Relaxed structures: Ta5AlSi2

One point defect at a time was put into Ta5AlSi2: Ta-on-Al antisite; Ta vacancy (11-fold site); H interstitial. The perfect cell has 32 atoms. Its lattice was held, and the atoms relaxed.

Ta5AlSi2 (I4/mcm), relaxed in PBEsol:
{"group": "I4/mcm", "cell": {"a": 6.573, "c": 11.855}, "sites": [["Al", "4a", 0, 0, 0.25], ["Si", "8h", 0.13, 0.37, 0], ["Ta", "4c", 0, 0, 0], ["Ta", "16l", 0.1642, 0.3358, 0.3514]]}

A neutral Ta-on-Al antisite in Ta5AlSi2 (I4/mcm), 32-atom cell, relaxed in r2SCAN:
{"group": "C222", "cell": {"a": 9.329, "b": 11.91, "c": 9.329}, "sites": [["Al", "2b", 0, 0.5, 0], ["Al", "2c", 0, 0.5, 0.5], ["Al", "2d", 0, 0, 0.5], ["Si", "4k", 0.25, 0.25, 0.1231], ["Si", "4k", 0.25, 0.25, 0.3806], ["Si", "8l", 0.1214, 0.2507, 0.7492], ["Ta", "2a", 0, 0, 0], ["Ta", "4g", 0, 0.2532, 0], ["Ta", "4h", 0, 0.2499, 0.5], ["Ta", "8l", 0.0836, 0.1033, 0.252], ["Ta", "8l", 0.0853, 0.3981, 0.2512], ["Ta", "8l", 0.2486, 0.3964, 0.9171], ["Ta", "8l", 0.25, 0.3984, 0.585]]}

A neutral Ta-on-Al antisite in Ta5AlSi2 (I4/mcm), 32-atom cell, relaxed in PBEsol:
{"group": "C222", "cell": {"a": 9.296, "b": 11.855, "c": 9.296}, "sites": [["Al", "2b", 0, 0.5, 0], ["Al", "2c", 0, 0.5, 0.5], ["Al", "2d", 0, 0, 0.5], ["Si", "4k", 0.25, 0.25, 0.1223], ["Si", "4k", 0.25, 0.25, 0.3813], ["Si", "8l", 0.1206, 0.2508, 0.7491], ["Ta", "2a", 0, 0, 0], ["Ta", "4g", 0, 0.2534, 0], ["Ta", "4h", 0, 0.2497, 0.5], ["Ta", "8l", 0.0841, 0.1029, 0.2518], ["Ta", "8l", 0.0859, 0.3985, 0.2512], ["Ta", "8l", 0.249, 0.3968, 0.9165], ["Ta", "8l", 0.25, 0.3989, 0.5856]]}

A neutral Ta vacancy (11-fold site) in Ta5AlSi2 (I4/mcm), 32-atom cell, relaxed in r2SCAN:
31
Lattice="3.2984 3.2984 -5.9548 3.2984 3.2984 5.9548 6.5969 -6.5969 0" pbc="T T T"
Ta 8.792 -1.104 -4.187
Ta 4.387 1.089 -4.203
Al 6.591 0.004 -2.968
Al 3.303 3.292 -2.968
Ta 4.375 -1.11 -1.775
Ta 2.188 1.077 -1.775
Ta 5.507 2.208 -1.764
Ta 7.707 -2.189 -1.725
Ta 10.954 -1.116 -1.734
Ta 8.779 1.059 -1.734
Si 2.442 -0.857 -0.013
Ta 6.587 0.028 -0.018
Si 4.144 0.846 -0.019
Si 10.743 0.847 -0.04
Si 7.456 2.458 -0.019
Ta 3.327 3.289 -0.018
Si 5.756 4.158 -0.019
Si 7.474 -4.099 0.081
Si 5.796 -2.421 0.081
Si 8.962 -0.933 0.187
Ta 11.026 -1.066 1.748
Ta 8.83 1.131 1.748
Ta 4.357 -1.08 1.759
Ta 2.218 1.058 1.759
Ta 5.51 2.212 1.761
Al 9.824 -3.283 2.908
Al 6.613 -0.072 2.908
Ta 8.872 -1.023 4.152
Ta 4.395 1.097 4.179
Ta 9.898 -3.289 5.923
Ta 6.606 0.003 5.923

A neutral Ta vacancy (11-fold site) in Ta5AlSi2 (I4/mcm), 32-atom cell, relaxed in PBEsol:
31
Lattice="3.2866 3.2866 -5.9274 3.2866 3.2866 5.9274 6.5732 -6.5732 0" pbc="T T T"
Ta 8.767 -1.093 -4.156
Ta 4.368 1.082 -4.18
Al 6.565 0.005 -2.956
Al 3.291 3.278 -2.956
Ta 4.356 -1.109 -1.772
Ta 2.177 1.069 -1.772
Ta 5.49 2.204 -1.761
Ta 7.68 -2.18 -1.722
Ta 10.905 -1.111 -1.731
Ta 8.749 1.046 -1.731
Si 2.426 -0.86 -0.015
Ta 6.563 0.033 -0.022
Si 4.133 0.847 -0.022
Si 10.709 0.85 -0.039
Si 7.437 2.446 -0.02
Ta 3.319 3.276 -0.022
Si 5.733 4.151 -0.02
Si 7.456 -4.085 0.087
Si 5.774 -2.403 0.087
Si 8.914 -0.946 0.204
Ta 10.985 -1.057 1.744
Ta 8.802 1.125 1.744
Ta 4.333 -1.07 1.76
Ta 2.216 1.047 1.76
Ta 5.494 2.207 1.758
Al 9.775 -3.264 2.884
Al 6.596 -0.085 2.884
Ta 8.847 -1.012 4.141
Ta 4.376 1.09 4.149
Ta 9.863 -3.274 5.894
Ta 6.586 0.003 5.894

A neutral H interstitial in Ta5AlSi2 (I4/mcm), 32-atom cell, relaxed in r2SCAN:
{"group": "Amm2", "cell": {"a": 9.329, "b": 9.329, "c": 11.91}, "sites": [["Al", "8f", 0.2499, 0.25, 0.5031], ["H", "2b", 0.5, 0, 0.5032], ["Si", "4c", 0.1284, 0, 0.755], ["Si", "4c", 0.3701, 0, 0.2528], ["Si", "4d", 0, 0.1293, 0.2528], ["Si", "4e", 0.5, 0.1284, 0.7516], ["Ta", "4c", 0.1639, 0, 0.4013], ["Ta", "4c", 0.1649, 0, 0.1048], ["Ta", "4c", 0.3313, 0, 0.6069], ["Ta", "4c", 0.3357, 0, 0.9013], ["Ta", "4d", 0, 0.1639, 0.6055], ["Ta", "4d", 0, 0.1651, 0.9017], ["Ta", "4e", 0.5, 0.1632, 0.1044], ["Ta", "4e", 0.5, 0.1674, 0.3986], ["Ta", "8f", 0.2499, 0.2499, 0.7531]]}

A neutral H interstitial in Ta5AlSi2 (I4/mcm), 32-atom cell, relaxed in PBEsol:
{"group": "Amm2", "cell": {"a": 9.296, "b": 9.296, "c": 11.855}, "sites": [["Al", "8f", 0.25, 0.2499, 0.5031], ["H", "2b", 0.5, 0, 0.5032], ["Si", "4c", 0.1291, 0, 0.7552], ["Si", "4c", 0.3694, 0, 0.2528], ["Si", "4d", 0, 0.1301, 0.2528], ["Si", "4e", 0.5, 0.1292, 0.7514], ["Ta", "4c", 0.1633, 0, 0.4018], ["Ta", "4c", 0.1643, 0, 0.1043], ["Ta", "4c", 0.3314, 0, 0.6068], ["Ta", "4c", 0.3363, 0, 0.9018], ["Ta", "4d", 0, 0.1634, 0.605], ["Ta", "4d", 0, 0.1646, 0.9022], ["Ta", "4e", 0.5, 0.1627, 0.1038], ["Ta", "4e", 0.5, 0.1673, 0.3988], ["Ta", "8f", 0.2498, 0.2499, 0.7531]]}
